Relaxed structures from a DFT study of the reaction MeOH → OMe* + H* (dissociative adsorption) on bare α-quartz SiO2(0001), closed by siloxane bridges

They can include metastable forms, forms that only their symmetry keeps from distorting, and reference structures, such as a clean host or a free molecule. Many lattices were held, and may come from another functional. Learned potentials proposed many of the starting structures, and made any amorphous part.

A slab (1 C, 18 H, 78 O and 35 Si atoms), relaxed in r2SCAN+rVV10 with the first 56 atoms held:
132
Lattice="12.8783 0 0 -6.4392 11.153 0 0 0 25" pbc="T T F"
O 4.898 0.035 6
H 0.004 0.703 6.009
O 0.299 1.628 6
H 8.283 2.296 6.009
O 8.578 3.221 6
H 3.683 3.89 6.009
O 3.978 4.815 6
H -0.916 5.483 6.009
O -0.621 6.408 6
H 7.363 7.076 6.009
O 7.658 8.001 6
H 2.764 8.669 6.009
O 3.058 9.595 6
H -1.836 10.263 6.009
H 6.634 0.006 6.192
H 2.035 1.599 6.192
H 10.314 3.192 6.192
H 5.714 4.786 6.192
H 1.115 6.379 6.192
H -3.484 7.972 6.192
H 4.794 9.565 6.192
O 7.541 0.274 6.441
O 2.942 1.867 6.441
O -1.658 3.46 6.441
O 6.621 5.053 6.441
O 2.022 6.647 6.441
O -2.578 8.24 6.441
O 5.701 9.833 6.441
Si 4.106 0.968 7.098
Si -0.493 2.562 7.098
Si 7.786 4.155 7.098
Si 3.187 5.748 7.098
Si -1.413 7.341 7.098
Si 6.866 8.935 7.098
Si 2.267 10.528 7.098
O 9.677 0.513 7.697
O 5.077 2.107 7.697
O 0.478 3.7 7.697
O 8.757 5.293 7.697
O 4.157 6.887 7.697
O -0.442 8.48 7.697
O -5.042 10.073 7.697
O -0.869 1.538 8.291
O 7.41 3.131 8.291
O 2.81 4.724 8.291
O -1.789 6.317 8.291
O 6.49 7.911 8.291
O 1.891 9.504 8.291
O -2.709 11.097 8.291
Si 10.744 0.739 8.89
Si 6.144 2.333 8.89
Si 1.545 3.926 8.89
Si -3.054 5.519 8.89
Si 5.225 7.113 8.89
Si 0.625 8.706 8.89
Si -3.974 10.299 8.89
O -3.561 8.846 9.445
O 6.543 0.878 9.456
O 1.939 2.472 9.46
O 10.232 4.067 9.453
O 5.626 5.662 9.463
O 1.021 7.253 9.46
O 4.698 10.439 9.459
O 10.158 1.574 10.136
O 5.556 3.168 10.135
O 0.955 4.761 10.136
O -3.647 6.353 10.134
O 4.635 7.949 10.135
O 0.029 9.538 10.134
O -4.563 11.13 10.138
Si 1.859 1.479 10.723
Si 10.144 3.076 10.715
Si 5.541 4.668 10.728
Si 0.94 6.261 10.723
Si -3.654 7.857 10.709
Si 4.619 9.448 10.723
Si 0.017 11.039 10.716
O 7.907 7.989 11.645
O 7.704 0.233 11.686
O 0.546 1.58 11.675
O 3.101 1.837 11.694
O 8.824 3.182 11.654
O -1.497 3.433 11.695
O 4.213 4.767 11.661
O 6.767 5.021 11.715
O -0.373 6.356 11.676
O 2.179 6.627 11.695
O -2.409 8.205 11.683
O 3.309 9.544 11.679
O 5.859 9.819 11.693
O -1.294 11.148 11.669
Si 7.831 0.311 13.3
Si 0.502 1.429 13.301
Si 3.228 1.914 13.309
Si 8.773 3.021 13.275
Si -1.38 3.503 13.311
Si 4.179 4.623 13.287
Si 6.904 5.102 13.341
Si -0.421 6.211 13.301
Si 2.303 6.689 13.311
Si 7.867 7.808 13.268
Si -2.291 8.288 13.298
Si 3.266 9.392 13.304
Si 5.989 9.873 13.309
Si -1.334 10.996 13.294
O 8.865 1.47 13.695
O 4.258 3.072 13.714
O -0.356 4.662 13.731
O 7.976 6.253 13.65
O 3.333 7.842 13.728
O -1.259 9.443 13.708
O -5.863 11.032 13.724
O 7.42 3.657 13.837
O 6.517 8.449 13.839
O 3.761 0.499 13.862
O 6.379 0.595 13.937
O -0.846 2.088 13.861
O 1.773 2.188 13.944
O 10.039 3.778 13.938
O 2.825 5.267 13.851
O 5.438 5.391 13.936
O -1.766 6.873 13.861
O 0.85 6.966 13.947
O -3.747 8.572 13.921
O 1.919 10.052 13.863
O 4.537 10.147 13.951
O 7.309 5.341 16.191
H 8.27 5.325 16.224
H 7.182 3.291 16.607
H 5.726 4.272 16.865
C 6.811 4.257 16.969
H 7.064 4.371 18.029

A slab (1 C, 18 H, 78 O and 35 Si atoms), relaxed in r2SCAN+rVV10 with the first 56 atoms held:
132
Lattice="12.8783 0 0 -6.4392 11.153 0 0 0 25" pbc="T T F"
O 4.898 0.035 6
H 0.004 0.703 6.009
O 0.299 1.628 6
H 8.283 2.296 6.009
O 8.578 3.221 6
H 3.683 3.89 6.009
O 3.978 4.815 6
H -0.916 5.483 6.009
O -0.621 6.408 6
H 7.363 7.076 6.009
O 7.658 8.001 6
H 2.764 8.669 6.009
O 3.058 9.595 6
H -1.836 10.263 6.009
H 6.634 0.006 6.192
H 2.035 1.599 6.192
H 10.314 3.192 6.192
H 5.714 4.786 6.192
H 1.115 6.379 6.192
H -3.484 7.972 6.192
H 4.794 9.565 6.192
O 7.541 0.274 6.441
O 2.942 1.867 6.441
O -1.658 3.46 6.441
O 6.621 5.053 6.441
O 2.022 6.647 6.441
O -2.578 8.24 6.441
O 5.701 9.833 6.441
Si 4.106 0.968 7.098
Si -0.493 2.562 7.098
Si 7.786 4.155 7.098
Si 3.187 5.748 7.098
Si -1.413 7.341 7.098
Si 6.866 8.935 7.098
Si 2.267 10.528 7.098
O 9.677 0.513 7.697
O 5.077 2.107 7.697
O 0.478 3.7 7.697
O 8.757 5.293 7.697
O 4.157 6.887 7.697
O -0.442 8.48 7.697
O -5.042 10.073 7.697
O -0.869 1.538 8.291
O 7.41 3.131 8.291
O 2.81 4.724 8.291
O -1.789 6.317 8.291
O 6.49 7.911 8.291
O 1.891 9.504 8.291
O -2.709 11.097 8.291
Si 10.744 0.739 8.89
Si 6.144 2.333 8.89
Si 1.545 3.926 8.89
Si -3.054 5.519 8.89
Si 5.225 7.113 8.89
Si 0.625 8.706 8.89
Si -3.974 10.299 8.89
O 6.518 0.863 9.434
O 10.243 4.063 9.425
O 0.991 7.242 9.45
O -3.515 8.835 9.376
O 1.908 2.459 9.464
O 5.666 5.698 9.534
O 4.682 10.44 9.469
O 10.142 1.568 10.126
O 0.943 4.753 10.134
O -3.642 6.342 10.139
O 4.593 7.956 10.111
O -0.003 9.526 10.124
O -4.579 11.104 10.144
O 5.659 3.205 10.17
Si -3.627 7.866 10.638
Si 1.809 1.46 10.721
Si 10.107 3.075 10.683
Si 0.896 6.253 10.713
Si 4.574 9.439 10.721
Si -0.016 11.029 10.695
Si 5.591 4.703 10.821
O 7.894 8.053 11.516
O 5.112 0.009 11.647
O 8.753 3.189 11.56
O 4.164 4.721 11.627
O -2.407 8.227 11.634
O 7.677 0.188 11.659
O 0.486 1.541 11.666
O 3.041 1.81 11.703
O -1.554 3.424 11.688
O -0.429 6.315 11.662
O 2.118 6.659 11.686
O 3.273 9.506 11.694
O 5.809 9.81 11.7
O 6.674 5.145 11.935
Si 7.875 7.892 13.113
Si 8.66 2.983 13.175
Si 4.074 4.588 13.247
Si -2.293 8.325 13.244
Si 7.815 0.284 13.269
Si 0.419 1.406 13.294
Si 3.159 1.883 13.317
Si -1.491 3.485 13.305
Si -0.503 6.185 13.288
Si 2.216 6.651 13.303
Si 3.209 9.331 13.316
Si 5.928 9.835 13.312
Si -1.349 11.017 13.273
O 8.172 6.28 13.446
O 8.876 1.436 13.593
O 4.174 3.048 13.716
O 7.249 3.481 13.698
Si 6.813 5.066 13.671
O -1.252 9.455 13.671
O -5.947 11.007 13.738
O -0.932 2.072 13.845
O -0.486 4.65 13.756
O 2.676 5.188 13.772
O -1.844 6.891 13.825
O 3.254 7.785 13.752
O 6.511 8.387 13.766
O -3.77 8.641 13.827
O 3.732 0.476 13.858
O 6.37 0.603 13.911
O 1.698 2.138 13.948
O 9.901 3.778 13.867
O 0.763 6.943 13.937
O 1.876 10.026 13.862
O 5.247 5.39 13.984
O 4.491 10.049 13.987
H 8.499 6.168 14.392
O 7.342 5.397 15.284
H 6.806 3.63 16.244
C 6.803 4.715 16.403
H 5.776 5.045 16.591
H 7.418 4.947 17.274

A slab (1 C, 18 H, 78 O and 35 Si atoms), relaxed in r2SCAN+rVV10 with the first 56 atoms held:
132
Lattice="12.8783 0 0 -6.4392 11.153 0 0 0 25" pbc="T T F"
O 4.898 0.035 6
H 0.004 0.703 6.009
O 0.299 1.628 6
H 8.283 2.296 6.009
O 8.578 3.221 6
H 3.683 3.89 6.009
O 3.978 4.815 6
H -0.916 5.483 6.009
O -0.621 6.408 6
H 7.363 7.076 6.009
O 7.658 8.001 6
H 2.764 8.669 6.009
O 3.058 9.595 6
H -1.836 10.263 6.009
H 6.634 0.006 6.192
H 2.035 1.599 6.192
H 10.314 3.192 6.192
H 5.714 4.786 6.192
H 1.115 6.379 6.192
H -3.484 7.972 6.192
H 4.794 9.565 6.192
O 7.541 0.274 6.441
O 2.942 1.867 6.441
O -1.658 3.46 6.441
O 6.621 5.053 6.441
O 2.022 6.647 6.441
O -2.578 8.24 6.441
O 5.701 9.833 6.441
Si 4.106 0.968 7.098
Si -0.493 2.562 7.098
Si 7.786 4.155 7.098
Si 3.187 5.748 7.098
Si -1.413 7.341 7.098
Si 6.866 8.935 7.098
Si 2.267 10.528 7.098
O 9.677 0.513 7.697
O 5.077 2.107 7.697
O 0.478 3.7 7.697
O 8.757 5.293 7.697
O 4.157 6.887 7.697
O -0.442 8.48 7.697
O -5.042 10.073 7.697
O -0.869 1.538 8.291
O 7.41 3.131 8.291
O 2.81 4.724 8.291
O -1.789 6.317 8.291
O 6.49 7.911 8.291
O 1.891 9.504 8.291
O -2.709 11.097 8.291
Si 10.744 0.739 8.89
Si 6.144 2.333 8.89
Si 1.545 3.926 8.89
Si -3.054 5.519 8.89
Si 5.225 7.113 8.89
Si 0.625 8.706 8.89
Si -3.974 10.299 8.89
O 1.967 2.479 9.448
O 1.032 7.25 9.447
O 4.68 10.423 9.417
O 6.539 0.877 9.466
O 10.208 4.065 9.465
O 5.632 5.665 9.469
O -3.575 8.865 9.497
O 10.158 1.568 10.142
O 5.59 3.174 10.146
O 0.961 4.759 10.138
O -3.669 6.372 10.106
O 4.623 7.941 10.13
O 0.049 9.535 10.143
O -4.604 11.141 10.109
Si 1.858 1.479 10.699
Si 10.127 3.071 10.723
Si 5.542 4.675 10.737
Si 0.968 6.264 10.712
Si -3.691 7.85 10.748
Si 4.619 9.448 10.689
Si 0.035 11.036 10.728
O 0.547 1.633 11.644
O 4.18 4.725 11.624
O 5.88 9.853 11.609
O 7.718 0.24 11.703
O 3.111 1.768 11.676
O 8.822 3.16 11.689
O -1.5 3.438 11.682
O -0.339 6.368 11.672
O 2.214 6.632 11.677
O 7.896 8.005 11.718
O -2.423 8.175 11.717
O 3.32 9.542 11.661
O -1.272 11.115 11.689
O 6.725 5.057 11.764
O 8.613 5.987 12.894
Si 4.182 4.552 13.244
Si 6.051 9.879 13.214
Si 7.85 0.3 13.319
Si 0.523 1.436 13.263
Si 3.238 1.854 13.288
Si 8.797 3.026 13.313
Si -1.338 3.491 13.289
Si -0.354 6.188 13.29
Si 2.358 6.673 13.291
Si -2.272 8.233 13.323
Si 3.316 9.389 13.284
Si -1.32 10.948 13.31
Si 6.99 5.167 13.393
Si 7.91 7.652 13.356
H 9.288 5.75 13.559
O -5.804 11.036 13.643
O 8.856 1.478 13.74
O 4.275 3.005 13.674
O -0.288 4.632 13.693
O 3.388 7.832 13.709
O -1.251 9.396 13.731
O -0.83 2.07 13.841
O 2.848 5.236 13.824
O 6.569 8.48 13.762
O 3.763 0.443 13.862
O 1.793 2.18 13.921
O 7.511 3.737 13.943
O 10.091 3.787 13.94
O 5.436 5.28 13.902
O -1.712 6.813 13.869
O 0.905 6.955 13.938
O 1.977 10.048 13.866
O 4.603 10.148 13.888
O 6.393 0.543 13.962
O -3.706 8.411 14.034
O 7.383 6.43 14.61
H 5.606 7.083 15.508
C 6.597 6.741 15.79
H 7.139 7.516 16.329
H 6.539 5.828 16.38

A slab (1 C, 18 H, 78 O and 35 Si atoms), relaxed in r2SCAN+rVV10 with the first 56 atoms held:
132
Lattice="12.8783 0 0 -6.4392 11.153 0 0 0 25" pbc="T T F"
O 4.898 0.035 6
H 0.004 0.703 6.009
O 0.299 1.628 6
H 8.283 2.296 6.009
O 8.578 3.221 6
H 3.683 3.89 6.009
O 3.978 4.815 6
H -0.916 5.483 6.009
O -0.621 6.408 6
H 7.363 7.076 6.009
O 7.658 8.001 6
H 2.764 8.669 6.009
O 3.058 9.595 6
H -1.836 10.263 6.009
H 6.634 0.006 6.192
H 2.035 1.599 6.192
H 10.314 3.192 6.192
H 5.714 4.786 6.192
H 1.115 6.379 6.192
H -3.484 7.972 6.192
H 4.794 9.565 6.192
O 7.541 0.274 6.441
O 2.942 1.867 6.441
O -1.658 3.46 6.441
O 6.621 5.053 6.441
O 2.022 6.647 6.441
O -2.578 8.24 6.441
O 5.701 9.833 6.441
Si 4.106 0.968 7.098
Si -0.493 2.562 7.098
Si 7.786 4.155 7.098
Si 3.187 5.748 7.098
Si -1.413 7.341 7.098
Si 6.866 8.935 7.098
Si 2.267 10.528 7.098
O 9.677 0.513 7.697
O 5.077 2.107 7.697
O 0.478 3.7 7.697
O 8.757 5.293 7.697
O 4.157 6.887 7.697
O -0.442 8.48 7.697
O -5.042 10.073 7.697
O -0.869 1.538 8.291
O 7.41 3.131 8.291
O 2.81 4.724 8.291
O -1.789 6.317 8.291
O 6.49 7.911 8.291
O 1.891 9.504 8.291
O -2.709 11.097 8.291
Si 10.744 0.739 8.89
Si 6.144 2.333 8.89
Si 1.545 3.926 8.89
Si -3.054 5.519 8.89
Si 5.225 7.113 8.89
Si 0.625 8.706 8.89
Si -3.974 10.299 8.89
O 4.708 10.437 9.449
O 6.544 0.878 9.453
O 1.946 2.472 9.454
O 10.223 4.065 9.454
O 5.624 5.658 9.452
O 1.023 7.25 9.45
O -3.574 8.845 9.452
O 10.156 1.572 10.137
O 5.554 3.166 10.135
O 0.951 4.758 10.134
O -3.644 6.353 10.135
O 4.637 7.946 10.136
O 0.037 9.539 10.136
O -4.562 11.133 10.136
Si 1.865 1.482 10.718
Si 10.142 3.074 10.719
Si 5.542 4.668 10.716
Si 0.938 6.26 10.714
Si -3.658 7.855 10.717
Si 4.625 9.45 10.714
Si 0.022 11.041 10.717
O 7.705 0.248 11.687
O 0.551 1.586 11.668
O 3.109 1.843 11.687
O 8.829 3.177 11.667
O -1.492 3.434 11.687
O 4.229 4.774 11.666
O 6.788 5.025 11.684
O -0.373 6.368 11.665
O 2.185 6.616 11.68
O 7.907 7.963 11.664
O -2.414 8.212 11.687
O 3.309 9.56 11.659
O 5.865 9.812 11.687
O -1.291 11.147 11.666
Si 7.829 0.319 13.303
Si 0.509 1.435 13.294
Si 3.234 1.916 13.303
Si 8.785 3.025 13.293
Si -1.368 3.507 13.303
Si 4.189 4.622 13.292
Si 6.915 5.1 13.3
Si -0.414 6.217 13.291
Si 2.311 6.691 13.293
Si 7.866 7.807 13.29
Si -2.29 8.288 13.303
Si 3.267 9.404 13.282
Si 5.992 9.881 13.303
Si -1.334 10.995 13.292
O 8.863 1.473 13.709
O 4.267 3.072 13.707
O -0.335 4.665 13.706
O 7.949 6.255 13.701
O 3.355 7.846 13.686
O -1.256 9.443 13.706
O -5.855 11.035 13.709
O 7.436 3.681 13.849
O 6.51 8.455 13.844
O 1.917 10.05 13.846
O 3.759 0.498 13.851
O 6.377 0.599 13.934
O -0.839 2.09 13.852
O 1.779 2.196 13.933
O 10.056 3.785 13.933
O 2.842 5.281 13.853
O 5.459 5.393 13.924
O -1.761 6.871 13.853
O 0.86 6.978 13.927
O -3.745 8.571 13.931
O 4.536 10.156 13.934
H 4.854 7.25 15.455
O 4.816 7.257 16.418
H 2.718 7.3 16.468
H 3.513 8.899 16.457
C 3.597 7.863 16.813
H 3.585 7.876 17.903

A slab (1 C, 18 H, 78 O and 35 Si atoms), relaxed in r2SCAN+rVV10 with the first 56 atoms held:
132
Lattice="12.8783 0 0 -6.4392 11.153 0 0 0 25" pbc="T T F"
O 4.898 0.035 6
H 0.004 0.703 6.009
O 0.299 1.628 6
H 8.283 2.296 6.009
O 8.578 3.221 6
H 3.683 3.89 6.009
O 3.978 4.815 6
H -0.916 5.483 6.009
O -0.621 6.408 6
H 7.363 7.076 6.009
O 7.658 8.001 6
H 2.764 8.669 6.009
O 3.058 9.595 6
H -1.836 10.263 6.009
H 6.634 0.006 6.192
H 2.035 1.599 6.192
H 10.314 3.192 6.192
H 5.714 4.786 6.192
H 1.115 6.379 6.192
H -3.484 7.972 6.192
H 4.794 9.565 6.192
O 7.541 0.274 6.441
O 2.942 1.867 6.441
O -1.658 3.46 6.441
O 6.621 5.053 6.441
O 2.022 6.647 6.441
O -2.578 8.24 6.441
O 5.701 9.833 6.441
Si 4.106 0.968 7.098
Si -0.493 2.562 7.098
Si 7.786 4.155 7.098
Si 3.187 5.748 7.098
Si -1.413 7.341 7.098
Si 6.866 8.935 7.098
Si 2.267 10.528 7.098
O 9.677 0.513 7.697
O 5.077 2.107 7.697
O 0.478 3.7 7.697
O 8.757 5.293 7.697
O 4.157 6.887 7.697
O -0.442 8.48 7.697
O -5.042 10.073 7.697
O -0.869 1.538 8.291
O 7.41 3.131 8.291
O 2.81 4.724 8.291
O -1.789 6.317 8.291
O 6.49 7.911 8.291
O 1.891 9.504 8.291
O -2.709 11.097 8.291
Si 10.744 0.739 8.89
Si 6.144 2.333 8.89
Si 1.545 3.926 8.89
Si -3.054 5.519 8.89
Si 5.225 7.113 8.89
Si 0.625 8.706 8.89
Si -3.974 10.299 8.89
O -3.566 8.845 9.447
O 6.543 0.877 9.452
O 1.944 2.471 9.453
O 10.227 4.065 9.452
O 5.623 5.658 9.453
O 1.022 7.251 9.454
O 4.703 10.437 9.452
O 10.157 1.573 10.136
O 5.555 3.167 10.135
O 0.955 4.759 10.136
O -3.645 6.352 10.134
O 4.635 7.946 10.135
O 0.035 9.539 10.135
O -4.563 11.131 10.136
Si 1.863 1.481 10.718
Si 10.143 3.076 10.715
Si 5.541 4.669 10.718
Si 0.941 6.261 10.718
Si -3.655 7.856 10.711
Si 4.621 9.448 10.717
Si 0.022 11.041 10.716
O 7.705 0.248 11.685
O 0.549 1.586 11.666
O 3.106 1.841 11.687
O 8.831 3.183 11.663
O -1.491 3.436 11.685
O 4.227 4.775 11.667
O 6.783 5.029 11.688
O -0.373 6.363 11.669
O 2.183 6.621 11.688
O 7.907 7.976 11.652
O -2.41 8.205 11.684
O 3.307 9.553 11.665
O 5.863 9.812 11.686
O -1.292 11.146 11.665
Si 7.831 0.32 13.301
Si 0.507 1.433 13.292
Si 3.232 1.916 13.303
Si 8.78 3.025 13.288
Si -1.366 3.505 13.299
Si 4.189 4.624 13.293
Si 6.912 5.101 13.306
Si -0.415 6.215 13.294
Si 2.31 6.693 13.304
Si 7.863 7.811 13.276
Si -2.29 8.288 13.299
Si 3.265 9.401 13.291
Si 5.989 9.88 13.302
Si -1.333 10.996 13.291
O 8.869 1.474 13.7
O 4.264 3.072 13.707
O -0.344 4.664 13.716
O 7.954 6.259 13.68
O 3.341 7.849 13.707
O -1.257 9.442 13.704
O -5.856 11.035 13.709
O -0.843 2.088 13.849
O 7.431 3.676 13.84
O 6.516 8.46 13.844
O 1.916 10.055 13.85
O 3.758 0.497 13.851
O 6.377 0.602 13.931
O 1.777 2.194 13.933
O 10.054 3.792 13.928
O 2.838 5.276 13.852
O 5.458 5.387 13.933
O -1.766 6.868 13.858
O 0.855 6.974 13.936
O -3.746 8.572 13.922
O 4.535 10.16 13.934
H 9.5 5.064 15.622
H -4.028 7.211 16.246
O 8.888 5.12 16.363
C 9.028 6.399 16.961
H -2.858 6.539 17.409
H 8.28 6.468 17.751

A slab (1 C, 18 H, 78 O and 35 Si atoms), relaxed in r2SCAN+rVV10 with the first 56 atoms held:
132
Lattice="12.8783 0 0 -6.4392 11.153 0 0 0 25" pbc="T T F"
O 4.898 0.035 6
H 0.004 0.703 6.009
O 0.299 1.628 6
H 8.283 2.296 6.009
O 8.578 3.221 6
H 3.683 3.89 6.009
O 3.978 4.815 6
H -0.916 5.483 6.009
O -0.621 6.408 6
H 7.363 7.076 6.009
O 7.658 8.001 6
H 2.764 8.669 6.009
O 3.058 9.595 6
H -1.836 10.263 6.009
H 6.634 0.006 6.192
H 2.035 1.599 6.192
H 10.314 3.192 6.192
H 5.714 4.786 6.192
H 1.115 6.379 6.192
H -3.484 7.972 6.192
H 4.794 9.565 6.192
O 7.541 0.274 6.441
O 2.942 1.867 6.441
O -1.658 3.46 6.441
O 6.621 5.053 6.441
O 2.022 6.647 6.441
O -2.578 8.24 6.441
O 5.701 9.833 6.441
Si 4.106 0.968 7.098
Si -0.493 2.562 7.098
Si 7.786 4.155 7.098
Si 3.187 5.748 7.098
Si -1.413 7.341 7.098
Si 6.866 8.935 7.098
Si 2.267 10.528 7.098
O 9.677 0.513 7.697
O 5.077 2.107 7.697
O 0.478 3.7 7.697
O 8.757 5.293 7.697
O 4.157 6.887 7.697
O -0.442 8.48 7.697
O -5.042 10.073 7.697
O -0.869 1.538 8.291
O 7.41 3.131 8.291
O 2.81 4.724 8.291
O -1.789 6.317 8.291
O 6.49 7.911 8.291
O 1.891 9.504 8.291
O -2.709 11.097 8.291
Si 10.744 0.739 8.89
Si 6.144 2.333 8.89
Si 1.545 3.926 8.89
Si -3.054 5.519 8.89
Si 5.225 7.113 8.89
Si 0.625 8.706 8.89
Si -3.974 10.299 8.89
O -3.56 8.845 9.44
O 6.545 0.877 9.451
O 1.939 2.469 9.453
O 10.228 4.066 9.453
O 5.629 5.661 9.458
O 1.019 7.249 9.452
O 4.701 10.438 9.455
O 10.155 1.574 10.135
O 5.554 3.167 10.133
O 0.958 4.759 10.137
O -3.647 6.354 10.133
O 4.633 7.947 10.135
O 0.033 9.538 10.135
O -4.565 11.129 10.137
Si 1.858 1.479 10.717
Si 10.141 3.076 10.716
Si 5.54 4.668 10.722
Si 0.938 6.261 10.717
Si -3.654 7.859 10.704
Si 4.619 9.448 10.718
Si 0.021 11.04 10.715
O 4.208 4.772 11.65
O 7.904 7.992 11.639
O 7.705 0.241 11.684
O 0.545 1.582 11.667
O 3.103 1.839 11.685
O 8.825 3.183 11.659
O -1.494 3.433 11.688
O 6.765 5.018 11.711
O -0.377 6.36 11.668
O 2.178 6.633 11.687
O -2.411 8.208 11.679
O 3.307 9.548 11.671
O 5.86 9.814 11.689
O -1.293 11.149 11.663
Si 7.831 0.32 13.299
Si 0.504 1.433 13.293
Si 3.23 1.917 13.299
Si 8.774 3.028 13.284
Si -1.377 3.504 13.304
Si 4.174 4.626 13.275
Si 6.901 5.1 13.337
Si -0.422 6.212 13.293
Si 2.3 6.694 13.302
Si 7.866 7.81 13.26
Si -2.291 8.289 13.294
Si 3.263 9.397 13.296
Si 5.989 9.877 13.304
Si -1.334 10.997 13.288
O 7.966 6.258 13.648
O 8.866 1.474 13.697
O 4.26 3.076 13.699
O -0.349 4.663 13.717
O 3.334 7.846 13.718
O -1.26 9.444 13.702
O -5.86 11.034 13.714
O 7.422 3.666 13.843
O 2.822 5.271 13.842
O 6.52 8.455 13.843
O 3.759 0.5 13.852
O 6.377 0.6 13.931
O -0.845 2.088 13.854
O 1.775 2.192 13.932
O 10.046 3.785 13.932
O 5.43 5.402 13.922
O -1.769 6.872 13.854
O 0.847 6.973 13.936
O -3.749 8.573 13.917
O 1.917 10.056 13.854
O 4.537 10.149 13.942
O 7.077 5.382 16.226
H 9.094 5.552 16.354
H 6.288 5.886 16.447
H 8.255 7.113 16.377
C 8.214 6.076 16.731
H 8.238 6.07 17.826

A slab (1 C, 18 H, 78 O and 35 Si atoms), relaxed in r2SCAN+rVV10 with the first 56 atoms held:
132
Lattice="12.8783 0 0 -6.4392 11.153 0 0 0 25" pbc="T T F"
O 4.898 0.035 6
H 0.004 0.703 6.009
O 0.299 1.628 6
H 8.283 2.296 6.009
O 8.578 3.222 6
H 3.683 3.89 6.009
O 3.978 4.815 6
H -0.916 5.483 6.009
O -0.621 6.408 6
H 7.363 7.076 6.009
O 7.658 8.001 6
H 2.764 8.669 6.009
O 3.058 9.595 6
H -1.836 10.263 6.009
H 6.634 0.006 6.192
H 2.035 1.599 6.192
H 10.314 3.192 6.192
H 5.714 4.786 6.192
H 1.115 6.379 6.192
H -3.484 7.972 6.192
H 4.794 9.565 6.192
O 7.541 0.274 6.441
O 2.942 1.867 6.441
O -1.658 3.46 6.441
O 6.621 5.054 6.441
O 2.022 6.647 6.441
O -2.578 8.24 6.441
O 5.701 9.833 6.441
Si 4.106 0.968 7.098
Si -0.493 2.562 7.098
Si 7.786 4.155 7.098
Si 3.186 5.748 7.098
Si -1.413 7.342 7.098
Si 6.866 8.935 7.098
Si 2.267 10.528 7.098
O 9.677 0.514 7.697
O 5.077 2.107 7.697
O 0.478 3.7 7.697
O 8.757 5.293 7.697
O 4.157 6.887 7.697
O -0.442 8.48 7.697
O -5.042 10.073 7.697
O -0.869 1.538 8.291
O 7.41 3.131 8.291
O 2.81 4.724 8.291
O -1.789 6.317 8.291
O 6.49 7.911 8.291
O 1.891 9.504 8.291
O -2.709 11.097 8.291
Si 10.744 0.739 8.89
Si 6.144 2.333 8.89
Si 1.545 3.926 8.89
Si -3.054 5.519 8.89
Si 5.224 7.113 8.89
Si 0.625 8.706 8.89
Si -3.974 10.299 8.89
O 6.544 0.879 9.455
O 1.946 2.472 9.454
O 10.222 4.064 9.454
O 5.625 5.658 9.451
O 1.025 7.252 9.453
O -3.573 8.844 9.45
O 4.706 10.437 9.452
O 10.154 1.571 10.136
O 5.552 3.166 10.135
O 0.953 4.759 10.135
O -3.643 6.352 10.136
O 4.636 7.946 10.137
O 0.035 9.54 10.136
O -4.56 11.132 10.138
Si 1.865 1.482 10.719
Si 10.14 3.073 10.718
Si 5.541 4.668 10.715
Si 0.94 6.261 10.717
Si -3.655 7.855 10.715
Si 4.623 9.449 10.717
Si 0.023 11.041 10.718
O 7.706 0.247 11.688
O 0.552 1.586 11.668
O 3.11 1.843 11.687
O 8.827 3.179 11.667
O -1.493 3.431 11.686
O 4.229 4.777 11.665
O 6.787 5.025 11.682
O -0.374 6.369 11.664
O 2.184 6.617 11.687
O 7.907 7.961 11.661
O -2.415 8.216 11.687
O 3.309 9.556 11.665
O 5.868 9.809 11.686
O -1.291 11.147 11.667
Si 7.831 0.317 13.304
Si 0.51 1.434 13.294
Si 3.234 1.916 13.303
Si 8.786 3.025 13.293
Si -1.367 3.506 13.302
Si 4.185 4.623 13.29
Si 6.915 5.099 13.297
Si -0.415 6.216 13.291
Si 2.309 6.692 13.303
Si 7.867 7.807 13.285
Si -2.289 8.288 13.303
Si 3.267 9.402 13.292
Si 5.99 9.883 13.302
Si -1.333 10.995 13.293
O 8.863 1.473 13.709
O 4.269 3.072 13.705
O -0.336 4.664 13.703
O 7.944 6.256 13.703
O 3.354 7.845 13.694
O -1.258 9.443 13.708
O -5.851 11.034 13.708
O 6.512 8.456 13.843
O 1.916 10.05 13.85
O 3.76 0.498 13.853
O 6.377 0.599 13.935
O -0.838 2.089 13.852
O 1.78 2.196 13.933
O 7.437 3.683 13.852
O 10.056 3.786 13.933
O 2.839 5.276 13.853
O 5.458 5.391 13.926
O -1.764 6.869 13.85
O 0.856 6.978 13.93
O -3.746 8.567 13.932
O 4.537 10.161 13.932
H 4.942 7.297 15.333
O 4.84 7.383 16.287
H 6.903 7.598 16.581
H 6.294 5.921 16.659
C 6.056 6.969 16.887
H 5.931 7.066 17.966
